Relaxed structures from a DFT study of an O vacancy near the interface of amorphous HfO2 on amorphous SiO2

They can include metastable forms and reference structures, such as a clean host or a free molecule. Learned potentials proposed many of the starting structures, and made any amorphous part.

A periodic cell (Hf40O149Si35, charge +2), relaxed in r2SCAN:
224
Lattice="11 0 0 0 11 0 0 0 24.3671" pbc="T T T"
O 3.874 5.833 0.019
O 6.997 3.683 0.105
Hf 7.968 7.415 0.082
Si 7.981 2.388 0.188
Hf 3.297 10.775 0.224
O 0.836 8.645 0.544
O 1.103 3.309 0.582
O 7.036 1.258 0.943
Hf 4.31 7.573 0.899
O 9.295 2.838 1.068
Hf 10.551 4.693 1.121
O 6.203 8.133 1.162
O 1.54 0.275 1.292
Hf 10.796 10.285 1.25
O 9.022 8.729 1.355
O 8.663 5.894 1.459
Hf 7.308 10.142 1.468
O 3.486 9.321 1.821
O 3.964 0.904 1.862
O 9.093 0.175 1.961
Hf 2.204 2.136 2.056
O 0.616 5.922 2.289
O 4.189 3.384 2.491
O 3.412 6.742 2.508
Hf 5.659 1.975 2.681
O 5.837 10.818 2.903
O 0.221 1.628 3.007
O 7.382 3.03 2.971
O 0.17 9.124 2.968
Hf 9.263 1.931 3.088
O 9.799 4.184 3.212
Hf 7.855 5.002 3.157
Hf 1.598 7.643 3.224
O 7.558 9.177 3.282
O 1.674 3.608 3.417
Hf 9.319 8.28 3.4
Hf 3.711 10.489 3.474
Hf 3.935 5.058 3.638
O 5.928 5.501 3.597
O 2.56 1.054 3.924
O 8.195 0.62 4.343
Hf 0.368 5.018 4.332
O 8.302 6.673 4.319
O 10.889 7.12 4.431
O 2.728 8.816 4.447
O 5.388 1.71 4.63
O 2.162 6.033 4.637
Hf 6.669 10.14 4.818
Hf 1.118 2.028 4.967
O 9.973 2.377 5.191
O 4.672 10.219 5.205
O 3.894 3.908 5.341
O 9.262 9.096 5.312
O 7.584 4.438 5.432
O 6.13 8.207 5.388
O 4.463 6.327 5.562
O 0.275 0.21 5.664
Hf 6.525 6.247 5.653
O 1.266 3.898 5.838
O 10.15 5.317 6.044
Hf 9.195 0.386 6.066
Hf 4.118 8.4 6.065
Hf 9.806 7.33 6.244
Hf 4.466 2.208 6.319
Hf 9.021 3.66 6.542
O 2.442 1.631 6.613
Hf 2.759 5.175 6.569
O 7.293 10.685 6.679
O 8.006 6.827 7.089
O 0.458 8.092 7.133
O 8.387 1.856 7.189
Hf 0.817 10.136 7.206
O 2.746 9.673 7.403
O 3.241 7.015 7.511
O 4.88 0.576 7.553
O 5.919 2.875 7.622
O 5.097 8.785 7.822
O 9.818 10.357 7.777
O 0.03 3.062 8.041
O 3.421 3.698 7.954
O 1.248 5.577 8.006
O 5.84 5.728 8.045
Hf 6.784 0.983 8.213
Hf 1.862 2.27 8.468
O 8.8 4.307 8.472
O 0.9 0.49 8.715
Hf 1.685 7.485 8.759
Hf 4.044 10.334 8.928
Hf 7.788 6.055 8.985
Hf 4.839 7.28 9.123
Hf 10.82 4.665 9.19
O 9.78 6.556 9.215
Hf 5.104 3.981 9.268
O 6.145 10.402 9.548
O 3.302 1.265 9.561
O 0.461 8.986 9.636
O 8.434 1.107 9.687
O 3.274 8.476 9.71
Hf 10.166 10.859 9.748
O 3.823 5.742 9.928
O 6.73 7.561 9.918
O 5.947 2.18 10.111
O 6.881 4.602 10.193
O 1.391 3.551 10.286
O 1.079 6.321 10.447
Hf 7.96 2.878 10.618
O 9.087 9.298 10.611
O 9.83 3.694 10.885
Hf 10.453 7.668 10.887
Hf 7.148 9.362 10.887
O 3.955 3.628 11.072
O 4.054 10.563 11.238
O 10.794 0.916 11.285
Hf 4.15 1.681 11.433
Hf 2.547 5.089 11.438
O 8.931 6.628 11.781
O 4.824 8.09 11.83
Hf 0.303 2.692 11.856
O 7.212 10.747 12.254
Si 3.959 9.445 12.363
O 2.361 1.76 12.506
O 7.82 2.312 12.471
O 0.324 7.785 12.61
O 1.007 4.454 12.844
O 7.178 8.083 12.879
Si 6.912 1.1 13.05
O 5.366 1.497 12.99
O 2.531 9.181 13.015
O 3.336 5.778 13.114
Si 8.347 6.942 13.235
Si 5.622 8.087 13.313
O 5.035 9.564 13.644
Si 1.788 1.526 14.039
O 0.454 2.46 13.979
O 7.701 5.682 13.998
Si 10.975 7.46 14.147
O 9.352 7.71 14.244
O 1.228 0.039 14.264
O 5.333 6.92 14.318
O 9.652 4.031 14.4
Si 0.29 4.346 14.429
Si 4.193 5.754 14.459
Si 1.883 9.586 14.464
O 7.395 0.795 14.617
O 0.323 5.995 14.634
O 4.919 4.321 14.679
O 0.769 8.571 15.009
O 2.906 1.918 15.109
Si 8.393 4.727 15.127
O 3.072 9.675 15.526
O 7.252 3.706 15.712
Si 8.157 0.305 15.86
O 3.496 6.163 15.872
Si 5.653 3.763 16.024
O 0.861 4.023 15.95
O 9.672 0.58 16.105
O 5.116 2.278 16.414
O 8.944 5.605 16.36
Si 3.534 1.945 16.611
Si 3.499 10.002 17.031
O 7.54 10.444 16.989
O 0.744 1.631 17.093
O 5.099 9.875 17.104
Si 1.177 3.205 17.29
O 5.203 4.729 17.256
Si 4.264 6.066 17.308
O 3.254 0.56 17.377
O 2.792 3.131 17.447
Si 10.411 0.894 17.563
O 5.357 7.227 17.609
Si 9.002 5.816 17.95
O 2.733 8.986 17.998
Si 6.319 10.179 18.067
O 9.467 1.937 18.357
O 10.347 6.588 18.388
O 7.773 6.691 18.421
O 3.152 6.33 18.457
O 10.583 10.588 18.478
O 0.4 3.675 18.648
O 8.865 4.41 18.72
Si 6.411 7.358 18.835
O 6.232 0.448 19.042
O 6.701 8.94 18.994
Si 2.751 7.792 19.09
Si 9.901 3.283 19.183
O 1.308 7.653 19.727
Si 10.766 7.252 19.802
Si 10.022 10.221 19.983
O 9.945 8.622 20.093
O 5.887 6.769 20.244
O 3.79 8.292 20.234
O 8.553 10.834 20.168
Si 7.118 0.522 20.412
O 7.286 2.085 20.723
O 9.727 3.027 20.778
O 10.479 6.202 21.014
O 10.997 10.901 21.083
Si 4.753 7.426 21.211
Si 8.347 2.883 21.639
O 6.373 10.773 21.618
O 3.826 6.265 21.833
O 7.722 4.32 22.02
O 5.477 8.394 22.298
Si 0.434 0.293 22.586
O 0.942 1.846 22.617
Si 10.597 6.623 22.588
O 0.96 7.562 22.551
O 5.13 4.188 22.715
O 2.503 4.103 22.798
Si 6.126 9.784 22.854
O 8.506 2.053 23.043
Si 3.801 5.092 22.959
O 9.317 7.47 23.04
O 1.746 10.271 22.957
Si 6.617 4.613 23.18
Si 1.873 2.812 23.545
Si 1.612 8.649 23.513
O 6.693 6.143 23.617
O 10.716 5.404 23.664
O 10.398 10.913 23.736
O 3.199 8.555 23.825
O 7.447 9.467 23.765
O 5.144 10.505 23.924
O 2.999 1.85 24.203

A periodic cell (Hf40O149Si35, charge +2), relaxed in r2SCAN:
224
Lattice="11 0 0 0 11 0 0 0 24.3671" pbc="T T T"
O 3.924 5.811 0.013
O 7.027 3.689 0.075
Hf 7.983 7.412 0.05
Si 7.997 2.386 0.162
Hf 3.31 10.767 0.218
O 0.874 8.638 0.534
O 1.126 3.308 0.56
O 7.047 1.263 0.921
Hf 4.325 7.556 0.893
O 9.31 2.838 1.042
Hf 10.564 4.681 1.103
O 6.216 8.113 1.131
Hf 10.808 10.284 1.21
O 1.553 0.277 1.28
O 9.041 8.742 1.306
O 8.67 5.909 1.448
Hf 7.314 10.148 1.427
O 3.976 0.899 1.847
O 3.479 9.307 1.821
O 9.112 0.182 1.919
Hf 2.229 2.15 2.037
O 0.619 5.933 2.257
O 4.198 3.374 2.472
O 3.418 6.734 2.504
Hf 5.673 1.971 2.669
O 7.394 3.03 2.95
O 0.167 9.135 2.929
O 5.846 10.813 2.881
O 0.241 1.681 2.97
Hf 9.27 1.935 3.051
Hf 7.854 5.008 3.143
O 9.803 4.189 3.183
Hf 1.603 7.663 3.177
O 7.557 9.158 3.223
Hf 9.319 8.267 3.332
O 1.726 3.648 3.398
Hf 3.716 10.498 3.454
Hf 3.897 5.035 3.642
O 5.918 5.47 3.614
O 2.574 1.072 3.909
O 8.183 0.615 4.286
Hf 0.364 5.044 4.293
O 8.307 6.673 4.288
O 10.9 7.146 4.385
O 2.684 8.844 4.439
O 5.364 1.71 4.608
O 2.148 6.046 4.629
Hf 6.683 10.098 4.782
Hf 1.116 2.041 4.934
O 9.972 2.367 5.156
O 9.245 9.108 5.238
O 4.684 10.192 5.168
O 6.126 8.173 5.347
O 3.849 3.903 5.353
O 7.605 4.438 5.423
O 0.27 0.208 5.55
Hf 6.498 6.218 5.635
O 4.434 6.321 5.552
O 1.213 3.906 5.823
Hf 9.188 0.404 6.005
O 10.144 5.346 5.979
Hf 4.088 8.384 6.023
Hf 9.797 7.356 6.171
Hf 4.426 2.178 6.292
Hf 9.059 3.666 6.517
O 2.402 1.622 6.6
Hf 2.691 5.168 6.579
O 7.301 10.669 6.637
O 8.353 1.869 7.123
O 8.04 6.828 7.073
Hf 0.844 10.126 7.073
O 0.393 8.091 7.191
O 2.748 9.638 7.388
O 4.868 0.539 7.512
O 3.166 7.012 7.493
O 5.87 2.841 7.588
O 9.857 10.359 7.665
O 5.083 8.765 7.755
O 5.801 5.665 7.931
O 3.354 3.694 7.951
O 1.149 5.607 8.037
O 0.019 3.046 8.092
Hf 6.767 0.956 8.171
O 8.831 4.323 8.428
Hf 1.832 2.236 8.488
O 0.938 0.409 8.623
Hf 7.715 5.996 8.914
Hf 1.648 7.478 8.858
Hf 4.051 10.31 8.913
Hf 4.792 7.22 8.984
Hf 5.072 3.934 9.225
Hf 10.805 4.649 9.29
O 3.323 1.252 9.523
O 6.122 10.362 9.535
O 8.43 1.138 9.601
Hf 10.139 10.877 9.627
O 9.565 6.425 9.662
O 3.333 8.439 9.747
O 6.641 7.487 9.826
O 0.419 8.92 9.761
O 3.77 5.739 9.899
O 5.94 2.148 10.066
O 6.85 4.561 10.134
O 1.356 3.551 10.329
O 9.011 9.359 10.355
O 1.034 6.304 10.497
Hf 7.953 2.847 10.59
O 9.787 3.681 10.934
Hf 7.105 9.239 10.877
O 3.974 3.627 11.018
Hf 10.262 7.778 10.977
O 10.845 0.908 11.124
O 3.992 10.559 11.226
Hf 4.176 1.681 11.388
Hf 2.528 5.06 11.412
Hf 0.249 2.613 11.938
O 5.384 8.4 12.095
O 8.403 7.712 12.162
O 7.207 10.643 12.246
O 2.373 1.856 12.382
O 7.886 2.204 12.423
Si 4.095 9.483 12.377
O 0.153 7.621 12.687
O 5.419 1.504 12.92
Si 6.943 1.025 13.013
O 0.998 4.35 13.001
O 2.763 8.787 12.967
O 3.299 5.808 13.06
O 0.343 1.958 13.844
Si 8.252 7.49 13.765
Si 5.673 8.507 13.81
O 4.871 9.922 13.797
Si 1.875 1.476 13.913
O 7.785 5.98 14.129
O 1.948 10.91 14.144
O 9.678 4.173 14.296
Si 0.038 7.534 14.28
O 7.186 8.627 14.274
Si 4.136 5.863 14.417
O 5.12 7.153 14.385
Si 2.231 9.377 14.417
Si 0.282 4.539 14.489
O 7.413 0.744 14.591
O 4.992 4.495 14.586
O 9.512 7.886 14.671
O 0.469 6.106 14.826
O 2.874 2.192 14.944
O 0.904 8.685 14.953
Si 8.432 4.842 15.104
O 7.267 3.826 15.631
O 3.272 9.177 15.612
Si 8.2 0.186 15.794
O 3.392 6.113 15.85
O 0.772 3.868 15.885
Si 5.662 3.872 15.931
O 9.716 0.471 16.048
O 5.122 2.37 16.254
Si 3.545 2 16.406
O 9.103 5.525 16.393
O 3.261 0.519 16.955
Si 3.572 9.943 16.985
O 7.601 10.433 17.006
O 0.757 1.526 17.102
O 5.165 9.902 17.137
Si 1.165 3.105 17.246
O 5.17 4.776 17.201
Si 4.201 6.098 17.265
O 2.781 3.07 17.381
Si 10.395 0.819 17.527
O 5.293 7.269 17.576
Si 9.008 5.78 17.97
O 2.761 9.146 18.112
Si 6.393 10.165 18.085
O 9.453 1.901 18.285
O 7.687 6.588 18.29
O 3.101 6.408 18.42
O 10.301 6.619 18.427
O 10.524 10.532 18.477
O 0.399 3.618 18.594
O 8.879 4.389 18.767
Si 6.388 7.333 18.777
O 6.768 8.894 18.973
O 6.272 0.425 19.061
Si 9.906 3.224 19.144
Si 2.74 7.863 19.101
O 1.283 7.725 19.713
Si 10.759 7.271 19.827
Si 10.017 10.209 20.006
O 5.875 6.756 20.196
O 9.912 8.615 20.161
O 8.567 10.847 20.247
O 3.783 8.293 20.267
Si 7.123 0.527 20.443
O 7.274 2.096 20.729
O 9.753 2.945 20.741
O 10.516 6.188 21.017
O 0.05 10.892 21.05
Si 4.769 7.413 21.197
Si 8.379 2.865 21.618
O 6.345 10.793 21.636
O 3.854 6.252 21.829
O 7.782 4.315 21.997
O 5.509 8.38 22.277
O 0.999 7.543 22.547
Si 0.471 0.285 22.556
O 0.975 1.838 22.596
Si 10.631 6.612 22.585
O 5.171 4.176 22.68
O 2.54 4.093 22.786
Si 3.842 5.075 22.947
Si 6.134 9.77 22.85
O 1.781 10.261 22.944
O 8.529 2.038 23.024
O 9.359 7.468 23.037
Si 6.658 4.608 23.139
Si 1.901 2.805 23.527
Si 1.647 8.637 23.5
O 6.729 6.141 23.561
O 10.737 5.386 23.651
O 7.471 9.46 23.736
O 10.424 10.899 23.692
O 3.232 8.542 23.813
O 5.175 10.469 23.961
O 3.024 1.842 24.188

A periodic cell (Hf40O149Si35, charge +1, net moment 1 μB), relaxed in r2SCAN:
224
Lattice="11 0 0 0 11 0 0 0 24.3671" pbc="T T T"
O 3.892 5.817 0.019
Hf 7.967 7.44 0.026
O 7.025 3.698 0.129
Si 7.995 2.393 0.181
Hf 3.32 10.779 0.213
O 0.892 8.636 0.53
O 1.118 3.324 0.561
O 7.047 1.266 0.937
Hf 4.329 7.559 0.889
O 9.316 2.845 1.049
Hf 10.558 4.701 1.09
O 6.214 8.154 1.12
Hf 10.815 10.281 1.184
O 1.546 0.289 1.279
O 9.037 8.753 1.284
O 8.668 5.94 1.449
Hf 7.324 10.16 1.423
O 3.984 0.905 1.847
O 3.497 9.32 1.808
O 9.133 0.192 1.911
Hf 2.236 2.162 2.035
O 0.621 5.941 2.246
O 4.212 3.377 2.47
O 3.422 6.745 2.507
Hf 5.68 1.976 2.68
O 0.163 9.133 2.913
O 5.853 10.815 2.882
O 0.257 1.715 2.979
O 7.404 3.03 2.964
Hf 9.281 1.941 3.055
Hf 7.849 5.016 3.138
O 9.804 4.202 3.176
Hf 1.603 7.667 3.174
O 7.565 9.159 3.212
Hf 9.32 8.259 3.314
O 1.764 3.677 3.388
Hf 3.722 10.503 3.452
Hf 3.884 5.031 3.644
O 5.915 5.468 3.611
O 2.578 1.077 3.907
O 8.191 0.61 4.281
Hf 0.368 5.047 4.283
O 8.307 6.673 4.286
O 10.899 7.147 4.373
O 2.682 8.854 4.429
O 5.361 1.71 4.615
O 2.146 6.056 4.631
Hf 6.69 10.088 4.781
Hf 1.12 2.038 4.941
O 9.973 2.363 5.154
O 9.242 9.102 5.224
O 4.691 10.187 5.163
O 6.128 8.167 5.342
O 3.851 3.904 5.356
O 7.602 4.439 5.422
O 0.272 0.207 5.555
Hf 6.492 6.212 5.643
O 4.43 6.321 5.553
O 1.212 3.906 5.811
Hf 9.186 0.404 6.008
O 10.143 5.345 5.962
Hf 4.085 8.383 6.027
Hf 9.788 7.351 6.163
Hf 4.423 2.178 6.303
Hf 9.06 3.666 6.513
O 2.402 1.623 6.604
Hf 2.687 5.162 6.587
O 7.3 10.669 6.633
O 8.352 1.868 7.124
O 8.037 6.829 7.073
Hf 0.841 10.113 7.076
O 0.389 8.078 7.181
O 2.75 9.641 7.375
O 4.868 0.533 7.513
O 3.156 7.006 7.493
O 5.87 2.837 7.59
O 9.849 10.348 7.661
O 5.08 8.753 7.753
O 5.799 5.665 7.929
O 3.352 3.686 7.952
O 1.144 5.592 8.033
O 0.018 3.037 8.078
Hf 6.764 0.952 8.18
O 8.839 4.341 8.403
Hf 1.828 2.224 8.505
O 0.931 0.399 8.617
Hf 7.712 5.993 8.922
Hf 1.637 7.461 8.863
Hf 4.051 10.305 8.921
Hf 4.79 7.213 8.994
Hf 5.071 3.924 9.239
Hf 10.794 4.631 9.29
O 3.319 1.236 9.524
O 6.114 10.351 9.539
O 8.423 1.121 9.607
Hf 10.13 10.863 9.63
O 9.569 6.416 9.657
O 3.319 8.432 9.737
O 0.406 8.907 9.745
O 6.637 7.485 9.825
O 3.776 5.726 9.905
O 5.933 2.136 10.061
O 6.855 4.547 10.132
O 1.347 3.529 10.324
O 9.006 9.358 10.384
O 1.034 6.284 10.495
Hf 7.926 2.81 10.634
O 9.772 3.655 10.92
Hf 7.094 9.244 10.912
O 3.968 3.608 11.017
Hf 10.252 7.767 10.985
O 10.86 0.892 11.109
O 3.974 10.543 11.232
Hf 4.171 1.661 11.417
Hf 2.519 5.035 11.422
Hf 0.233 2.596 11.947
O 8.408 7.647 12.138
O 5.349 8.374 12.083
O 7.17 10.647 12.253
O 2.366 1.841 12.397
O 7.863 2.181 12.447
Si 4.077 9.47 12.389
O 0.167 7.62 12.678
O 5.409 1.496 12.924
O 1 4.325 12.99
O 2.744 8.786 12.989
Si 6.938 1.002 13.121
O 3.283 5.778 13.066
Si 8.243 7.412 13.743
O 0.33 1.953 13.842
Si 5.651 8.468 13.803
O 4.87 9.895 13.796
Si 1.86 1.468 13.933
O 7.755 5.912 14.116
O 7.17 8.54 14.217
O 1.921 10.902 14.157
O 9.684 4.17 14.272
Si 0.047 7.5 14.272
Si 4.107 5.834 14.435
O 5.07 7.135 14.392
Si 2.215 9.373 14.447
Si 0.287 4.514 14.493
O 4.972 4.476 14.604
O 7.374 0.764 14.659
O 9.508 7.757 14.654
O 0.527 6.079 14.8
O 2.846 2.19 14.966
O 0.89 8.66 14.962
Si 8.429 4.797 15.107
Si 8.417 10.814 15.491
O 7.252 3.816 15.647
O 3.265 9.196 15.633
O 0.753 3.853 15.897
O 3.36 6.091 15.864
Si 5.656 3.863 15.952
O 9.652 0.681 16.087
O 5.086 2.384 16.288
Si 3.516 2.015 16.437
O 9.129 5.461 16.395
O 7.729 10.25 16.854
O 3.236 0.532 16.982
Si 3.625 9.972 16.994
O 5.214 9.981 17.096
O 0.728 1.563 17.22
O 5.178 4.801 17.209
Si 1.138 3.129 17.29
Si 4.193 6.107 17.269
O 2.76 3.099 17.401
Si 10.3 0.893 17.538
O 5.255 7.314 17.546
Si 6.55 10.184 17.931
Si 8.989 5.8 17.956
O 2.833 9.16 18.13
O 7.643 6.599 18.185
O 9.443 1.96 18.416
O 3.11 6.411 18.442
O 10.262 6.678 18.402
O 10.453 10.572 18.466
O 0.386 3.713 18.623
Si 6.382 7.384 18.719
O 8.872 4.466 18.846
O 6.475 0.452 18.93
O 6.775 8.929 18.925
Si 2.755 7.876 19.105
Si 9.907 3.296 19.206
O 1.279 7.746 19.675
Si 10.753 7.303 19.8
Si 10.04 10.238 20.002
O 5.886 6.793 20.147
O 9.927 8.643 20.175
O 3.756 8.289 20.313
Si 7.164 0.535 20.388
O 8.626 10.876 20.391
O 7.274 2.103 20.739
O 9.757 3.026 20.812
O 10.524 6.21 20.992
O 0.13 10.89 21.022
Si 4.794 7.414 21.181
O 6.31 10.78 21.535
Si 8.362 2.879 21.637
O 3.913 6.229 21.826
O 7.749 4.32 22.04
O 5.539 8.371 22.272
Si 0.495 0.284 22.535
O 0.995 7.56 22.537
O 0.985 1.841 22.601
Si 10.627 6.627 22.56
O 5.155 4.144 22.746
O 2.529 4.104 22.782
Si 6.13 9.801 22.789
O 8.507 2.045 23.045
Si 3.839 5.073 22.956
O 9.342 7.467 23.016
O 1.805 10.268 22.953
Si 6.638 4.602 23.188
Si 1.896 2.818 23.531
Si 1.662 8.64 23.492
O 10.734 5.408 23.638
O 6.694 6.138 23.611
O 7.452 9.503 23.718
O 10.439 10.886 23.663
O 3.246 8.534 23.808
O 5.144 10.518 23.869
O 3.021 1.866 24.208

A periodic cell (Hf40O149Si35, charge +1, net moment 1 μB), relaxed in r2SCAN:
224
Lattice="11 0 0 0 11 0 0 0 24.3671" pbc="T T T"
O 3.855 5.833 0.022
O 6.979 3.68 0.115
Hf 7.961 7.412 0.082
Si 7.969 2.389 0.19
Hf 3.302 10.774 0.217
O 1.095 3.3 0.581
O 0.844 8.644 0.565
O 7.026 1.258 0.949
Hf 4.311 7.571 0.893
O 9.283 2.838 1.072
Hf 10.544 4.685 1.123
O 6.202 8.133 1.167
O 1.547 0.27 1.293
Hf 10.795 10.294 1.258
O 9.019 8.727 1.353
O 8.66 5.893 1.468
Hf 7.299 10.14 1.462
O 3.496 9.325 1.814
O 3.963 0.908 1.86
O 9.083 0.173 1.956
Hf 2.198 2.13 2.053
O 0.616 5.917 2.282
O 4.184 3.39 2.495
O 3.412 6.748 2.504
Hf 5.653 1.978 2.683
O 5.833 10.819 2.903
O 0.21 1.603 2.998
O 7.376 3.031 2.978
O 0.162 9.13 2.972
Hf 9.257 1.926 3.088
O 9.796 4.179 3.213
Hf 7.855 5.003 3.171
Hf 1.59 7.644 3.212
O 7.553 9.176 3.277
O 1.648 3.59 3.412
Hf 9.313 8.279 3.397
Hf 3.71 10.49 3.469
Hf 3.944 5.069 3.642
O 5.93 5.505 3.6
O 2.554 1.051 3.921
O 8.191 0.615 4.341
Hf 0.369 5.016 4.326
O 8.306 6.675 4.326
O 10.889 7.12 4.42
O 2.722 8.816 4.433
O 5.378 1.709 4.629
O 2.162 6.032 4.627
Hf 6.664 10.134 4.818
Hf 1.113 2.022 4.97
O 9.973 2.367 5.184
O 4.668 10.215 5.199
O 3.886 3.906 5.331
O 9.259 9.097 5.307
O 7.588 4.442 5.434
O 6.125 8.2 5.38
O 4.46 6.323 5.556
O 0.273 0.203 5.67
Hf 6.525 6.244 5.678
O 1.263 3.898 5.83
O 10.151 5.318 6.032
Hf 9.192 0.379 6.067
Hf 4.11 8.398 6.058
Hf 9.809 7.329 6.238
Hf 4.457 2.209 6.322
Hf 9.03 3.655 6.543
O 2.434 1.634 6.614
Hf 2.754 5.171 6.568
O 7.288 10.683 6.675
O 8.014 6.842 7.09
O 0.459 8.088 7.127
O 8.383 1.854 7.182
Hf 0.811 10.133 7.22
O 2.741 9.672 7.404
O 4.874 0.576 7.544
O 3.236 7.015 7.5
O 5.915 2.876 7.612
O 5.093 8.783 7.8
O 9.808 10.353 7.778
O 3.419 3.699 7.945
O 0.027 3.066 8.025
O 1.246 5.578 7.997
O 5.852 5.731 8.011
Hf 6.775 0.986 8.213
O 8.808 4.322 8.449
Hf 1.859 2.268 8.481
O 0.889 0.495 8.716
Hf 1.689 7.484 8.761
Hf 4.045 10.341 8.936
Hf 7.797 6.058 8.988
Hf 4.847 7.28 9.102
Hf 10.818 4.664 9.186
O 9.788 6.558 9.215
Hf 5.105 3.979 9.268
O 6.128 10.393 9.523
O 3.305 1.27 9.556
O 0.466 8.987 9.622
O 8.428 1.106 9.68
O 3.288 8.472 9.707
Hf 10.148 10.864 9.753
O 3.835 5.742 9.913
O 6.728 7.556 9.895
O 5.944 2.181 10.097
O 6.882 4.601 10.18
O 1.383 3.55 10.275
O 1.086 6.319 10.436
Hf 7.942 2.861 10.644
O 9.088 9.302 10.62
O 9.819 3.697 10.871
Hf 10.457 7.676 10.891
Hf 7.133 9.364 10.889
O 3.956 3.635 11.066
O 4.037 10.584 11.244
O 10.8 0.925 11.271
Hf 2.55 5.095 11.442
Hf 4.153 1.688 11.463
O 8.922 6.65 11.763
O 4.913 8.169 11.834
Hf 0.289 2.701 11.859
O 7.141 10.794 12.165
Si 3.992 9.478 12.386
O 2.35 1.771 12.502
O 7.81 2.311 12.478
O 0.354 7.758 12.6
O 1.033 4.445 12.839
O 7.23 8.14 12.909
O 5.372 1.523 12.994
O 2.57 9.167 13.029
Si 6.924 1.083 13.113
O 3.346 5.841 13.083
Si 8.37 6.962 13.235
Si 5.676 8.156 13.348
O 5.049 9.614 13.677
Si 1.768 1.518 14.034
O 0.439 2.463 13.972
O 7.693 5.708 13.974
Si 0.023 7.437 14.147
O 1.227 0.024 14.224
O 9.406 7.661 14.246
O 5.35 6.959 14.303
O 9.655 4.081 14.358
Si 0.299 4.336 14.44
Si 4.198 5.804 14.436
Si 1.904 9.588 14.472
O 7.447 0.691 14.574
O 4.891 4.355 14.643
O 0.404 5.981 14.642
O 0.814 8.548 15.005
O 2.879 1.909 15.106
Si 8.389 4.753 15.103
O 3.076 9.712 15.545
O 7.224 3.758 15.658
O 3.504 6.214 15.849
Si 5.633 3.779 15.982
O 0.82 3.99 15.97
Si 7.972 0.707 16.099
O 9.604 0.592 16.165
O 5.096 2.297 16.36
O 8.944 5.606 16.352
Si 3.528 1.95 16.6
O 7.529 10.354 16.903
O 0.749 1.6 17.126
Si 3.499 10.012 17.062
O 5.175 4.729 17.223
O 5.073 9.822 17.182
Si 1.167 3.169 17.307
Si 4.268 6.083 17.287
O 3.274 0.577 17.391
O 2.787 3.136 17.432
Si 10.391 0.848 17.552
O 5.381 7.212 17.605
Si 9.005 5.775 17.948
O 2.68 9.005 18.005
Si 6.39 10.143 18.017
O 3.154 6.349 18.433
O 10.338 6.567 18.394
O 9.546 1.867 18.495
O 7.761 6.601 18.465
O 10.609 10.538 18.482
O 0.436 3.669 18.681
O 8.904 4.352 18.689
Si 6.427 7.345 18.838
O 6.272 0.404 19.028
O 6.747 8.911 18.993
Si 2.737 7.799 19.079
Si 9.943 3.256 19.219
O 1.309 7.613 19.74
Si 10.763 7.23 19.803
Si 10.04 10.198 19.973
O 9.957 8.598 20.122
O 5.87 6.765 20.245
O 3.774 8.297 20.23
O 8.575 10.798 20.217
Si 7.14 0.498 20.392
O 7.312 2.066 20.713
O 9.742 3.076 20.828
O 10.481 6.181 21.023
O 0.018 10.876 21.085
Si 4.74 7.432 21.2
Si 8.345 2.882 21.64
O 6.375 10.782 21.619
O 3.815 6.273 21.838
O 7.695 4.31 22.026
O 5.466 8.397 22.296
Si 0.434 0.282 22.582
O 0.94 1.837 22.618
Si 10.592 6.612 22.588
O 0.952 7.556 22.571
O 5.11 4.188 22.725
O 2.487 4.106 22.799
Si 6.127 9.785 22.841
Si 3.784 5.098 22.957
O 9.31 7.454 23.044
O 1.749 10.266 22.971
O 8.495 2.055 23.052
Si 6.599 4.608 23.186
Si 1.866 2.808 23.542
Si 1.609 8.645 23.525
O 6.678 6.138 23.632
O 10.71 5.396 23.67
O 10.403 10.908 23.741
O 3.198 8.552 23.827
O 7.442 9.458 23.762
O 5.149 10.502 23.925
O 2.998 1.851 24.2
